Relaxed structures: Immm Na2PtO2(001) on Cmc21 Cs2Se3(010)

9 cells of Na2PtO2(001) on 2 of Cs2Se3(010), with [2-10] along [100]; the film is strained by +3.0% and −1.6% in the plane and −0.6% along its normal. The learned potential PET-MAD placed the film on the substrate, for up to three pairs of terminations. DFT then relaxed up to 6 Å on each side of the interface, with the rest of the substrate held and the rest of the film rigid, and the same atoms of each slab alone.

The interface (32 Cs, 72 Na, 72 O, 36 Pt and 48 Se atoms), relaxed in r2SCAN+rVV10:
260
Lattice="7.9551 0 0 0 16.3369 0 0 0 53.76" pbc="T T F"
Cs 7.951 8.022 6.712
Cs 7.951 16.19 6.712
Cs 3.972 2.495 6.792
Cs 3.972 10.664 6.792
Se 2.09 5.371 7.642
Se 5.864 5.358 7.65
Se 2.09 13.539 7.642
Se 5.864 13.526 7.65
Se 3.981 6.748 8.087
Se 3.981 14.916 8.087
Se 7.949 2.671 8.988
Se 7.949 10.84 8.988
Se 1.896 1.301 9.481
Se 6.048 1.302 9.477
Se 1.896 9.469 9.481
Se 6.048 9.47 9.477
Cs 0.003 6.379 10.393
Cs 0.003 14.548 10.393
Cs 3.975 4.153 10.597
Cs 3.975 12.322 10.597
Cs 3.978 0.026 12.318
Cs 3.978 8.195 12.318
Cs 0 2.303 12.563
Cs 0 10.471 12.563
Se 1.877 5.374 13.374
Se 6.078 5.374 13.374
Se 1.877 13.543 13.374
Se 6.078 13.543 13.374
Se 0 6.747 13.899
Se 0 14.915 13.899
Se 3.978 2.663 14.764
Se 3.978 10.831 14.764
Se 2.101 1.29 15.289
Se 5.854 1.29 15.289
Se 2.101 9.459 15.289
Se 5.854 9.459 15.289
Cs 3.978 6.387 16.1
Cs 3.978 14.555 16.1
Cs 0 4.11 16.346
Cs 0 12.279 16.346
Cs 0 0.026 18.061
Cs 0 8.195 18.061
Cs 3.978 2.303 18.306
Cs 3.978 10.471 18.306
Se 2.101 5.374 19.117
Se 5.854 5.374 19.117
Se 2.101 13.543 19.117
Se 5.854 13.543 19.117
Se 3.978 6.747 19.642
Se 3.978 14.915 19.642
Se 0 2.663 20.507
Se 0 10.831 20.507
Se 1.877 1.29 21.032
Se 6.078 1.29 21.032
Se 1.877 9.459 21.032
Se 6.078 9.459 21.032
Cs 0 6.387 21.843
Cs 0 14.555 21.843
Cs 3.978 4.11 22.088
Cs 3.978 12.279 22.088
Cs 4.044 16.275 23.677
Cs 0.081 2.266 24.045
Cs 4.03 8.346 24.109
Cs 0.012 10.325 24.154
Se 1.859 5.397 24.634
Se 1.866 13.518 24.719
Se 6.019 5.43 24.847
Se 6.063 13.441 24.934
Se 7.932 14.856 25.328
Se 0.015 6.68 25.417
Se 4.295 2.512 26.113
Se 5.984 0.924 26.696
Se 3.939 10.669 26.88
Se 2.26 1.683 27.007
Se 2.13 9.107 27.156
Se 5.968 9.481 27.239
Cs 3.76 14.732 27.445
Cs 7.355 3.937 27.698
Cs 3.363 5.565 27.709
Cs 0.356 12.28 27.713
Na 0.295 9.528 29.651
Na 5.555 11.232 29.701
Na 5.699 0.617 29.77
Na 3.024 2.258 29.768
Na 2.82 8.032 29.867
Na 0.27 15.064 30.138
O 4.422 4.153 30.178
O 1.739 6.006 30.222
O 6.942 13.135 30.185
O 4.354 15.041 30.23
O 1.694 0.464 30.292
O 7.092 2.364 30.253
Na 5.662 6.086 30.275
O 1.681 11.319 30.27
O 7.041 7.808 30.358
O 4.341 9.529 30.402
Na 3.062 13.123 30.425
Na 0.503 4.148 30.615
Pt 5.729 3.257 31.499
Pt 3.082 5.062 31.479
Pt 0.362 12.293 31.499
Pt 5.684 14.113 31.493
Pt 3.04 15.929 31.542
Pt 0.406 1.408 31.555
Pt 0.413 6.878 31.569
Pt 5.697 8.682 31.641
Pt 3.023 10.474 31.606
O 7.039 2.376 32.836
O 4.387 4.152 32.79
O 1.763 5.901 32.82
O 1.684 11.474 32.848
O 7.01 13.23 32.796
O 4.401 15.03 32.826
O 1.721 0.487 32.859
O 7.07 7.752 32.907
O 4.349 9.599 32.928
Na 5.719 0.522 33.181
Na 3.054 2.323 33.178
Na 3.049 7.764 33.201
Na 0.401 9.604 33.175
Na 5.7 11.397 33.178
Na 0.402 15.016 33.244
Na 5.709 5.972 33.273
Na 3.057 13.229 33.307
Na 0.398 4.156 33.356
Na 5.693 3.237 34.545
Na 3.073 5.039 34.546
Na 5.71 14.127 34.539
Na 0.404 1.413 34.559
Na 0.423 6.87 34.575
Na 5.705 8.69 34.588
Na 3.03 10.51 34.579
Na 0.373 12.324 34.551
Na 3.066 15.945 34.555
O 4.379 1.425 34.932
O 1.733 3.232 34.939
O 7.027 5.053 34.945
O 4.376 6.863 34.941
O 1.728 8.685 34.939
O 7.031 10.503 34.938
O 4.383 12.317 34.941
O 1.724 14.132 34.942
O 7.028 15.944 34.935
Pt 5.703 0.514 36.228
Pt 3.052 2.329 36.228
Pt 0.4 4.144 36.228
Pt 5.703 5.96 36.228
Pt 3.052 7.775 36.228
Pt 0.4 9.59 36.228
Pt 5.703 11.405 36.228
Pt 3.052 13.22 36.228
Pt 0.4 15.036 36.228
O 4.377 1.419 37.528
O 1.725 3.234 37.528
O 7.028 5.049 37.528
O 4.377 6.865 37.528
O 1.725 8.68 37.528
O 7.028 10.495 37.528
O 4.377 12.31 37.528
O 1.725 14.126 37.528
O 7.028 15.941 37.528
Na 0.398 1.42 37.868
Na 5.702 3.236 37.868
Na 3.05 5.051 37.868
Na 0.398 6.866 37.868
Na 5.702 8.681 37.868
Na 3.05 10.496 37.868
Na 0.398 12.311 37.868
Na 5.702 14.127 37.868
Na 3.05 15.942 37.868
Na 5.702 0.512 39.236
Na 3.05 2.328 39.236
Na 0.398 4.143 39.236
Na 5.702 5.958 39.236
Na 3.05 7.773 39.236
Na 0.398 9.588 39.236
Na 5.702 11.404 39.236
Na 3.05 13.219 39.236
Na 0.398 15.034 39.236
O 1.725 0.511 39.577
O 7.028 2.326 39.577
O 4.377 4.141 39.577
O 1.725 5.957 39.577
O 7.028 7.772 39.577
O 4.377 9.587 39.577
O 1.725 11.402 39.577
O 7.028 13.217 39.577
O 4.377 15.033 39.577
Pt 0.4 1.422 40.876
Pt 5.703 3.237 40.876
Pt 3.052 5.052 40.876
Pt 0.4 6.867 40.876
Pt 5.703 8.682 40.876
Pt 3.052 10.498 40.876
Pt 0.4 12.313 40.876
Pt 5.703 14.128 40.876
Pt 3.052 15.943 40.876
O 1.725 0.511 42.175
O 7.028 2.327 42.175
O 4.377 4.142 42.175
O 1.725 5.957 42.175
O 7.028 7.772 42.175
O 4.377 9.587 42.175
O 1.725 11.403 42.175
O 7.028 13.218 42.175
O 4.377 15.033 42.175
Na 5.704 0.511 42.549
Na 3.052 2.326 42.549
Na 0.401 4.141 42.549
Na 5.704 5.957 42.549
Na 3.052 7.772 42.549
Na 0.401 9.587 42.549
Na 5.704 11.402 42.549
Na 3.052 13.217 42.549
Na 0.401 15.033 42.549
Na 0.396 1.421 43.87
Na 5.7 3.236 43.87
Na 3.048 5.052 43.87
Na 0.396 6.867 43.87
Na 5.7 8.682 43.87
Na 3.048 10.497 43.87
Na 0.396 12.312 43.87
Na 5.7 14.128 43.87
Na 3.048 15.943 43.87
O 4.378 1.418 44.28
O 1.726 3.233 44.28
O 7.03 5.048 44.28
O 4.378 6.863 44.28
O 1.726 8.678 44.28
O 7.03 10.494 44.28
O 4.378 12.309 44.28
O 1.726 14.124 44.28
O 7.03 15.939 44.28
Pt 5.71 0.519 45.58
Pt 3.058 2.334 45.58
Pt 0.406 4.149 45.58
Pt 5.71 5.965 45.58
Pt 3.058 7.78 45.58
Pt 0.406 9.595 45.58
Pt 5.71 11.41 45.58
Pt 3.058 13.225 45.58
Pt 0.406 15.04 45.58
O 4.392 1.437 46.852
O 1.74 3.252 46.852
O 7.044 5.067 46.852
O 4.392 6.882 46.852
O 1.74 8.697 46.852
O 7.044 10.513 46.852
O 4.392 12.328 46.852
O 1.74 14.143 46.852
O 7.044 15.958 46.852
Na 0.408 1.442 47.042
Na 5.711 3.257 47.042
Na 3.059 5.073 47.042
Na 0.408 6.888 47.042
Na 5.711 8.703 47.042
Na 3.059 10.518 47.042
Na 0.408 12.334 47.042
Na 5.711 14.149 47.042
Na 3.059 15.964 47.042

The strained slab of Immm Na2PtO2(001) alone (72 Na, 72 O and 36 Pt atoms), relaxed in r2SCAN+rVV10:
180
Lattice="7.9551 0 0 0 16.3369 0 0 0 30.24" pbc="T T F"
Na 5.699 0.531 6.652
Na 3.048 2.345 6.652
Na 0.397 4.16 6.652
Na 5.701 5.975 6.652
Na 3.049 7.791 6.652
Na 0.397 9.606 6.652
Na 5.7 11.421 6.652
Na 3.048 13.237 6.652
Na 0.396 15.052 6.651
O 1.73 0.525 6.82
O 7.033 2.341 6.821
O 4.382 4.156 6.821
O 1.73 5.971 6.821
O 7.034 7.786 6.821
O 4.382 9.601 6.821
O 1.73 11.417 6.82
O 7.034 13.232 6.82
O 4.382 15.047 6.821
Pt 0.399 1.426 8.103
Pt 5.703 3.241 8.103
Pt 3.051 5.057 8.103
Pt 0.399 6.872 8.103
Pt 5.703 8.687 8.103
Pt 3.051 10.502 8.103
Pt 0.399 12.318 8.103
Pt 5.703 14.133 8.103
Pt 3.051 15.948 8.103
O 1.72 0.51 9.407
O 7.023 2.326 9.407
O 4.371 4.141 9.407
O 1.72 5.956 9.407
O 7.023 7.771 9.407
O 4.371 9.587 9.407
O 1.72 11.402 9.407
O 7.023 13.217 9.406
O 4.371 15.032 9.406
Na 5.699 0.509 9.807
Na 3.047 2.325 9.807
Na 0.396 4.14 9.807
Na 5.699 5.955 9.807
Na 3.048 7.77 9.807
Na 0.396 9.585 9.807
Na 5.699 11.401 9.807
Na 3.048 13.216 9.807
Na 0.396 15.031 9.807
Na 0.394 1.417 11.124
Na 5.697 3.233 11.123
Na 3.046 5.048 11.124
Na 0.394 6.863 11.123
Na 5.697 8.678 11.123
Na 3.045 10.493 11.123
Na 0.394 12.309 11.123
Na 5.698 14.123 11.123
Na 3.046 15.939 11.123
O 4.373 1.416 11.503
O 1.721 3.231 11.503
O 7.025 5.047 11.503
O 4.373 6.862 11.503
O 1.721 8.677 11.503
O 7.025 10.492 11.503
O 4.373 12.307 11.503
O 1.721 14.123 11.503
O 7.025 15.938 11.503
Pt 5.696 0.505 12.794
Pt 3.045 2.32 12.794
Pt 0.393 4.136 12.794
Pt 5.696 5.951 12.794
Pt 3.045 7.766 12.794
Pt 0.393 9.581 12.794
Pt 5.696 11.396 12.794
Pt 3.045 13.212 12.794
Pt 0.393 15.027 12.794
O 4.37 1.41 14.093
O 1.718 3.225 14.093
O 7.021 5.041 14.093
O 4.37 6.856 14.093
O 1.718 8.671 14.093
O 7.021 10.486 14.093
O 4.37 12.301 14.093
O 1.718 14.117 14.093
O 7.021 15.932 14.093
Na 0.391 1.411 14.434
Na 5.695 3.227 14.434
Na 3.043 5.042 14.434
Na 0.391 6.857 14.434
Na 5.695 8.672 14.434
Na 3.043 10.488 14.434
Na 0.391 12.303 14.434
Na 5.695 14.118 14.434
Na 3.043 15.933 14.434
Na 5.695 0.504 15.801
Na 3.043 2.319 15.801
Na 0.391 4.134 15.801
Na 5.695 5.949 15.801
Na 3.043 7.764 15.801
Na 0.391 9.58 15.801
Na 5.695 11.395 15.801
Na 3.043 13.21 15.801
Na 0.391 15.025 15.801
O 1.718 0.502 16.142
O 7.021 2.317 16.142
O 4.37 4.133 16.142
O 1.718 5.948 16.142
O 7.021 7.763 16.142
O 4.37 9.578 16.142
O 1.718 11.393 16.142
O 7.021 13.208 16.142
O 4.37 15.024 16.142
Pt 0.393 1.413 17.442
Pt 5.696 3.228 17.442
Pt 3.045 5.043 17.442
Pt 0.393 6.858 17.442
Pt 5.696 8.674 17.442
Pt 3.045 10.489 17.442
Pt 0.393 12.304 17.442
Pt 5.696 14.119 17.442
Pt 3.045 15.934 17.442
O 1.718 0.503 18.741
O 7.021 2.318 18.741
O 4.37 4.133 18.741
O 1.718 5.948 18.741
O 7.021 7.763 18.741
O 4.37 9.579 18.741
O 1.718 11.394 18.741
O 7.021 13.209 18.741
O 4.37 15.024 18.741
Na 5.697 0.502 19.115
Na 3.045 2.317 19.115
Na 0.394 4.133 19.115
Na 5.697 5.948 19.115
Na 3.045 7.763 19.115
Na 0.394 9.578 19.115
Na 5.697 11.393 19.115
Na 3.045 13.209 19.115
Na 0.394 15.024 19.115
Na 0.389 1.413 20.436
Na 5.693 3.228 20.436
Na 3.041 5.043 20.436
Na 0.389 6.858 20.436
Na 5.693 8.673 20.436
Na 3.041 10.489 20.436
Na 0.389 12.304 20.436
Na 5.693 14.119 20.436
Na 3.041 15.934 20.436
O 4.371 1.409 20.845
O 1.72 3.224 20.845
O 7.023 5.039 20.845
O 4.371 6.854 20.845
O 1.72 8.67 20.845
O 7.023 10.485 20.845
O 4.371 12.3 20.845
O 1.72 14.115 20.845
O 7.023 15.931 20.845
Pt 5.703 0.51 22.145
Pt 3.051 2.325 22.145
Pt 0.399 4.14 22.145
Pt 5.703 5.956 22.145
Pt 3.051 7.771 22.145
Pt 0.399 9.586 22.145
Pt 5.703 11.401 22.145
Pt 3.051 13.216 22.145
Pt 0.399 15.032 22.145
O 4.385 1.428 23.418
O 1.734 3.243 23.418
O 7.037 5.058 23.418
O 4.385 6.873 23.418
O 1.734 8.689 23.418
O 7.037 10.504 23.418
O 4.385 12.319 23.418
O 1.734 14.134 23.418
O 7.037 15.949 23.418
Na 0.401 1.433 23.608
Na 5.704 3.249 23.608
Na 3.052 5.064 23.608
Na 0.401 6.879 23.608
Na 5.704 8.694 23.608
Na 3.052 10.509 23.608
Na 0.401 12.325 23.608
Na 5.704 14.14 23.608
Na 3.052 15.955 23.608
